Relaxed point defects in DyNi12B6 (R-3m)

Each is one defect in a periodic cell, named by the atoms that it adds and removes. Nearby atoms may have rearranged, and its site needn't be the most stable one. Unless it was free, the lattice is the bulk crystal's, which may come from another functional.

One interstitial H atom (B6DyHNi12), relaxed in r2SCAN with the lattice free:
20
Lattice="4.722 8.1788 0 0 16.3575 0 0 27.2626 2.4515" pbc="T T T"
Ni 1.291 4.704 0.219
Ni 3.426 12.883 0.219
Ni 4.72 15.124 0.219
B 2.609 14.848 0.371
B 2.108 23.027 0.371
B 4.72 27.55 0.371
Ni 1.774 18.803 1.246
Ni 3.489 21.772 1.246
Ni 1.712 24.85 1.246
Ni 2.943 26.981 1.246
Ni 1.228 29.951 1.246
Ni 3.005 33.029 1.246
H 4.72 40.892 2.031
B 2.685 28.812 2.134
B 4.72 32.336 2.134
B 2.032 36.991 2.134
Ni 3.452 30.719 2.194
Ni 1.265 38.898 2.194
Ni 4.72 44.881 2.194
Dy 4.72 35.44 2.304
